Relaxed structures: In0.0625Al0.9375As0.875Sb0.125/In0.1875Al0.8125As on In0.0625Al0.9375As0.875Sb0.125(001)

Each layer is strained to the substrate's lattice, and an alloy is one quasirandom cell.

Bulk In0.0625Al0.9375As0.875Sb0.125, strained in its (001) plane (15 Al, 14 As, 1 In and 2 Sb atoms), relaxed in r2SCAN+rVV10:
32
Lattice="8.1374 0 0 0 8.1374 0 0 0 11.4968" pbc="T T T"
Al 0.076 0.013 0.606
Al 3.992 0.027 0.586
Al 4.074 4.039 0.671
Al 8.125 4.053 0.689
As 2.047 0.124 2.044
As 2.043 3.956 2.043
Sb 6.089 0.011 2.136
As 6.083 4.037 2.121
In 2.12 6.107 3.504
Al 2.041 2.045 3.589
Al 5.996 5.99 3.593
Al 6.099 2.126 3.681
As 0.023 2.054 5.055
As 4.049 2.051 5.06
Sb 8.071 6.093 5.135
As 4.135 6.087 5.152
Al 4.083 0.022 6.497
Al 4.067 4.047 6.518
Al 8.132 0.119 6.576
Al 0.01 3.958 6.599
As 2.056 0.017 7.935
As 2.057 4.051 7.938
As 6.088 0.027 7.953
As 6.088 4.044 7.952
Al 2.05 2.048 9.342
Al 2.035 6.088 9.322
Al 6.104 6.103 9.342
Al 6.089 2.036 9.359
As 0.003 2.053 10.727
As 4.067 2.054 10.727
As 0.015 6.083 10.748
As 4.054 6.084 10.748

Bulk In0.1875Al0.8125As, strained in its (001) plane (In0.1875Al0.8125As), relaxed in r2SCAN+rVV10:
{"group": "Pmm2", "cell": {"a": 8.137, "b": 8.137, "c": 11.452}, "sites": [["Al", "1a", 0, 0, 0.0627], ["Al", "1a", 0, 0, 0.5625], ["Al", "1b", 0, 0.5, 0.0628], ["Al", "1b", 0, 0.5, 0.5631], ["Al", "1c", 0.5, 0, 0.0619], ["Al", "4i", 0.2442, 0.2479, 0.3103], ["Al", "4i", 0.2446, 0.2484, 0.8147], ["As", "2e", 0.2367, 0, 0.6931], ["As", "2e", 0.2486, 0, 0.1853], ["As", "2f", 0.2367, 0.5, 0.1929], ["As", "2f", 0.2382, 0.5, 0.695], ["As", "2g", 0, 0.2487, 0.4394], ["As", "2g", 0, 0.2501, 0.9415], ["As", "2h", 0.5, 0.2382, 0.9301], ["As", "2h", 0.5, 0.25, 0.4221], ["In", "1c", 0.5, 0, 0.5627], ["In", "1d", 0.5, 0.5, 0.0624], ["In", "1d", 0.5, 0.5, 0.5628]]}

A superlattice of the two layers (42 Al, 44 As, 6 In and 4 Sb atoms), relaxed in r2SCAN:
96
Lattice="8.1374 0 0 0 8.1374 0 0 0 34.426" pbc="T T T"
Al 0.075 0.019 0.602
Al 3.991 0.044 0.561
Al 4.073 4.025 0.694
Al 8.12 4.048 0.702
As 2.051 0.133 2.028
Sb 6.081 0.017 2.121
As 2.038 3.947 2.05
As 6.083 4.031 2.132
In 2.117 6.114 3.487
Al 2.039 2.041 3.588
Al 5.99 5.995 3.58
Al 6.098 2.121 3.681
As 0.022 2.052 5.047
As 4.047 2.049 5.053
As 4.131 6.089 5.138
Sb 8.067 6.096 5.116
Al 4.082 0.021 6.482
Al 4.066 4.05 6.502
Al 8.131 0.117 6.559
Al 0.011 3.961 6.58
As 2.053 0.017 7.912
As 6.089 0.027 7.929
As 6.089 4.047 7.932
As 2.056 4.054 7.92
Al 2.048 2.046 9.316
Al 6.092 2.035 9.331
Al 2.034 6.093 9.297
Al 6.106 6.108 9.316
As 4.068 2.047 10.691
As 0.002 2.053 10.7
As 0.015 6.091 10.72
As 4.056 6.096 10.712
Al 0.076 0.016 12.08
Al 3.998 0.03 12.063
Al 4.074 4.044 12.106
Al 8.125 4.059 12.149
As 2.047 0.128 13.516
As 2.056 3.966 13.479
Sb 6.094 0.015 13.619
As 6.069 4.046 13.556
Al 2.053 2.07 15.034
In 2.13 6.102 14.961
Al 6.093 2.155 15.131
Al 5.982 5.977 15.052
As 4.049 2.058 16.518
As 0.03 2.166 16.461
Sb 8.069 6 16.568
As 4.134 6.084 16.625
Al 4.087 0.027 17.949
Al 4.062 4.041 17.99
In 8.127 0.122 18.079
Al 0.021 3.951 18.13
As 6.06 4.021 19.447
As 2.182 0.014 19.489
As 5.959 0.029 19.518
As 2.09 4.036 19.465
Al 2.092 6.092 20.839
Al 6.05 6.082 20.83
Al 2.117 2.029 20.887
Al 6.026 2.04 20.903
As 0.006 2.025 22.131
As 0 6.103 22.11
As 4.072 6.093 22.326
As 4.066 2.036 22.389
In 0.003 4.069 23.733
In 0.001 8.129 23.741
Al 4.067 4.078 23.75
Al 4.069 8.121 23.763
As 2.142 4.071 25.239
As 5.997 4.07 25.234
As 2.13 8.13 25.261
As 6.008 8.131 25.258
Al 2.084 2.045 26.627
Al 6.053 2.043 26.622
Al 2.082 6.089 26.629
Al 6.054 6.09 26.625
As 8.134 2.124 27.929
As 8.135 6.01 27.922
As 4.071 2.027 28.092
As 4.069 6.106 28.087
Al 8.128 4.074 29.413
In 0.001 8.129 29.439
Al 4.074 4.071 29.47
Al 4.065 8.131 29.495
As 2.016 4.075 30.823
As 6.118 4.083 30.854
As 2.114 8.129 30.969
As 6.02 8.122 30.96
Al 2.03 2.08 32.261
Al 6.102 2.057 32.261
Al 2.039 6.054 32.29
Al 6.093 6.078 32.321
As 4.067 2.084 33.627
As 8.132 2.061 33.654
As 0.014 6.075 33.702
As 4.049 6.059 33.716
